Relaxed structures: C2/m SrBi2O4(100) on Fd-3m La2Zr2O7(110)

3 cells of SrBi2O4(100) on 1 of La2Zr2O7(110), with [011] along [1-10]; the film is strained by +3.1% and +1.5% in the plane and −1.5% along its normal. The learned potential PET-MAD placed the film on the substrate, for up to three pairs of terminations. DFT then relaxed up to 6 Å on each side of the interface, with the rest of the substrate held and the rest of the film rigid, and the same atoms of each slab alone.

The interface (24 Bi, 20 La, 118 O, 12 Sr and 20 Zr atoms), relaxed in r2SCAN+rVV10:
194
Lattice="7.6252 0 0 0 10.7837 0 0 0 51.2" pbc="T T F"
O 1.7 8.136 6.688
O 5.925 8.134 6.693
La 3.809 9.623 6.916
Zr 0 9.255 7.013
O 1.493 0.008 7.24
O 6.132 0.007 7.239
O 3.814 0.68 8.561
La 1.927 6.744 8.693
La 5.697 6.744 8.688
O 3.81 8.34 8.727
O 0 2.134 8.782
O 3.813 5.228 8.771
O 0 5.549 8.84
O 0.003 8.571 8.846
Zr 1.81 1.202 8.857
Zr 5.815 1.199 8.856
O 2.254 2.711 10.233
O 5.368 2.712 10.229
O 1.597 10.747 10.379
O 6.027 10.748 10.38
Zr 3.811 4.118 10.539
La 7.624 4.053 10.534
La 3.812 9.314 10.769
Zr 0 9.361 10.76
O 2.242 5.39 11.043
O 5.381 5.387 11.048
O 1.597 8.108 11.021
O 6.028 8.105 11.017
O 3.813 0 12.579
La 1.906 1.348 12.579
La 5.719 1.348 12.579
O 0 2.696 12.579
O 3.813 3.158 12.579
O 0 5.854 12.579
Zr 1.906 6.74 12.579
Zr 5.719 6.74 12.579
O 3.813 7.626 12.579
O 0 10.322 12.579
O 2.233 5.392 14.158
O 5.392 5.392 14.158
O 1.579 8.088 14.158
O 6.046 8.088 14.158
La 0 4.044 14.485
Zr 3.813 4.044 14.485
Zr 0 9.436 14.485
La 3.813 9.436 14.485
O 1.579 0 14.812
O 6.046 0 14.812
O 2.233 2.696 14.812
O 5.392 2.696 14.812
O 3.813 0.462 16.391
Zr 1.906 1.348 16.391
Zr 5.719 1.348 16.391
O 0 2.234 16.391
O 3.813 4.93 16.391
O 0 5.392 16.391
La 1.906 6.74 16.391
La 5.719 6.74 16.391
O 3.813 8.088 16.391
O 0 8.55 16.391
O 1.579 0 17.971
O 6.046 0 17.971
O 2.233 2.696 17.971
O 5.392 2.696 17.971
La 0 4.044 18.297
Zr 3.813 4.044 18.297
Zr 0 9.436 18.297
La 3.813 9.436 18.297
O 2.233 5.392 18.624
O 5.392 5.392 18.624
O 1.579 8.088 18.624
O 6.046 8.088 18.624
O 3.813 0 20.204
La 1.906 1.348 20.204
La 5.719 1.348 20.204
O 0 2.696 20.204
O 3.813 3.158 20.204
O 0 5.854 20.204
Zr 1.906 6.74 20.204
Zr 5.719 6.74 20.204
O 3.813 7.626 20.204
O 0 10.322 20.204
O 2.246 5.387 21.744
O 5.371 5.399 21.749
O 1.58 8.106 21.758
O 6.038 8.11 21.757
La 3.807 9.292 21.996
Zr 7.623 9.375 22.075
La 0.009 4.062 22.241
Zr 3.808 4.106 22.249
O 5.987 10.757 22.434
O 2.235 2.705 22.549
O 5.413 2.726 22.52
O 1.635 10.745 22.458
Zr 5.818 1.26 23.929
O 7.607 8.564 23.95
Zr 1.82 1.223 23.978
O 3.809 5.186 24.019
O 7.617 5.517 23.971
La 1.919 6.752 24.038
La 5.69 6.75 24.034
O 3.809 8.339 24.038
O 0.01 2.159 24.091
O 3.829 0.94 24.427
O 6.149 10.768 25.51
O 1.502 10.732 25.561
Zr 0.019 9.232 25.869
La 3.959 9.697 25.902
O 5.861 8.095 26.05
O 1.63 7.975 26.063
O 7.464 9.332 28.12
O 4.849 10.229 28.327
Bi 6.605 0.778 28.356
Bi 4.134 4.29 28.515
Bi 1.804 7.866 28.609
Bi 5.772 7.993 28.709
O 4.847 2.125 28.845
Bi 3.04 0.951 28.884
O 2.379 3.094 28.863
Bi 0.601 4.545 28.86
O 2.412 5.721 28.888
O 7.614 6.749 28.907
O 7.25 0.948 30.3
O 4.744 4.705 30.397
O 2.106 8.336 30.595
O 5.749 8.234 30.752
O 3.139 0.864 30.885
O 0.535 4.452 30.866
Sr 5.1 2.288 31.562
Sr 2.516 5.866 31.614
Sr 0.044 9.476 31.601
Sr 1.165 2.195 31.971
Sr 6.264 5.854 31.963
Sr 3.781 9.404 31.994
O 5.735 0.057 32.664
O 3.146 3.591 32.654
O 0.595 7.171 32.672
O 6.67 3.41 33.156
O 4.128 7.004 33.156
O 1.586 10.599 33.156
Bi 5.737 0.027 34.667
Bi 3.196 3.621 34.667
Bi 0.654 7.216 34.667
O 3.921 1.448 34.763
O 1.427 2.39 34.795
O 1.379 5.042 34.763
O 6.51 5.985 34.795
O 6.463 8.637 34.763
O 3.968 9.579 34.795
Bi 2.177 0.232 35.062
Bi 7.261 3.827 35.062
Bi 4.719 7.421 35.062
Bi 4.804 2.075 37.929
Bi 2.262 5.669 37.929
Bi 7.345 9.264 37.929
O 3.061 0.858 38.227
O 3.015 3.509 38.196
O 0.519 4.453 38.227
O 0.473 7.104 38.196
O 5.603 8.047 38.227
O 5.556 10.698 38.196
Bi 1.243 2.284 38.321
Bi 6.327 5.878 38.321
Bi 3.785 9.473 38.321
O 5.394 2.491 39.833
O 2.852 6.086 39.833
O 0.31 9.68 39.833
O 1.271 2.295 40.336
O 6.354 5.889 40.336
O 3.812 9.484 40.336
Sr 5.782 0.082 41.005
Sr 3.24 3.676 41.005
Sr 0.698 7.271 41.005
Sr 1.874 0.021 41.415
Sr 6.958 3.615 41.415
Sr 4.416 7.21 41.415
O 3.857 1.418 42.105
O 1.316 5.013 42.105
O 6.399 8.607 42.105
O 7.352 1.19 42.558
O 4.81 4.785 42.558
O 2.268 8.38 42.558
Bi 3.825 1.399 44.115
O 2.022 2.818 44.145
Bi 1.283 4.993 44.115
O 7.106 6.413 44.145
Bi 6.367 8.588 44.115
O 4.564 10.007 44.145
O 2.07 0.155 44.186
O 7.153 3.75 44.186
O 4.611 7.344 44.186
Bi 0.293 1.597 44.455
Bi 5.376 5.192 44.455
Bi 2.835 8.786 44.455

The strained slab of C2/m SrBi2O4(100) alone (24 Bi, 48 O and 12 Sr atoms), relaxed in r2SCAN+rVV10:
84
Lattice="7.6252 0 0 0 10.7837 0 0 0 30.24" pbc="T T F"
Bi 6.654 0.678 7.152
Bi 4.113 4.272 7.152
Bi 1.571 7.867 7.152
O 4.891 2.126 7.446
O 2.35 5.721 7.446
O 7.433 9.315 7.445
Bi 3.133 0.884 7.519
O 2.395 3.058 7.493
Bi 0.591 4.479 7.519
O 7.478 6.652 7.493
Bi 5.675 8.073 7.519
O 4.936 10.247 7.493
O 7.251 1.099 9.034
O 4.709 4.694 9.034
O 2.167 8.288 9.034
O 3.109 0.867 9.523
O 0.567 4.462 9.523
O 5.651 8.056 9.523
Sr 5.093 2.268 10.195
Sr 2.551 5.862 10.195
Sr 0.01 9.457 10.195
Sr 1.187 2.206 10.619
Sr 6.27 5.8 10.619
Sr 3.729 9.395 10.619
O 5.703 0 11.283
O 3.161 3.594 11.283
O 0.62 7.189 11.283
O 6.656 3.387 11.779
O 4.114 6.981 11.779
O 1.572 10.576 11.779
Bi 5.723 0.003 13.29
Bi 3.182 3.598 13.29
Bi 0.64 7.192 13.29
O 3.907 1.424 13.387
O 1.413 2.367 13.418
O 1.365 5.019 13.387
O 6.496 5.961 13.418
O 6.449 8.613 13.387
O 3.954 9.556 13.418
Bi 2.163 0.209 13.685
Bi 7.247 3.803 13.685
Bi 4.705 7.398 13.685
Bi 4.79 2.051 16.552
Bi 2.248 5.646 16.552
Bi 7.331 9.24 16.552
O 3.001 3.486 16.82
O 0.459 7.08 16.82
O 5.543 10.675 16.82
O 3.047 0.835 16.851
Bi 1.229 2.26 16.945
O 0.505 4.429 16.851
Bi 6.313 5.855 16.945
O 5.589 8.024 16.851
Bi 3.771 9.45 16.945
O 5.38 2.468 18.456
O 2.838 6.062 18.456
O 0.296 9.657 18.456
O 1.257 2.272 18.96
O 6.34 5.866 18.96
O 3.798 9.461 18.96
Sr 5.768 0.058 19.629
Sr 3.226 3.653 19.629
Sr 0.684 7.248 19.629
Sr 6.944 3.592 20.039
Sr 4.402 7.186 20.039
Sr 1.86 10.781 20.039
O 3.843 1.395 20.728
O 1.302 4.989 20.728
O 6.385 8.584 20.728
O 7.338 1.167 21.182
O 4.796 4.762 21.182
O 2.254 8.356 21.182
Bi 3.811 1.375 22.739
Bi 1.269 4.97 22.739
Bi 6.353 8.565 22.739
O 2.056 0.132 22.81
O 2.008 2.795 22.769
O 7.139 3.726 22.81
O 7.092 6.389 22.769
O 4.597 7.321 22.81
O 4.55 9.984 22.769
Bi 0.279 1.574 23.079
Bi 5.362 5.168 23.079
Bi 2.821 8.763 23.079
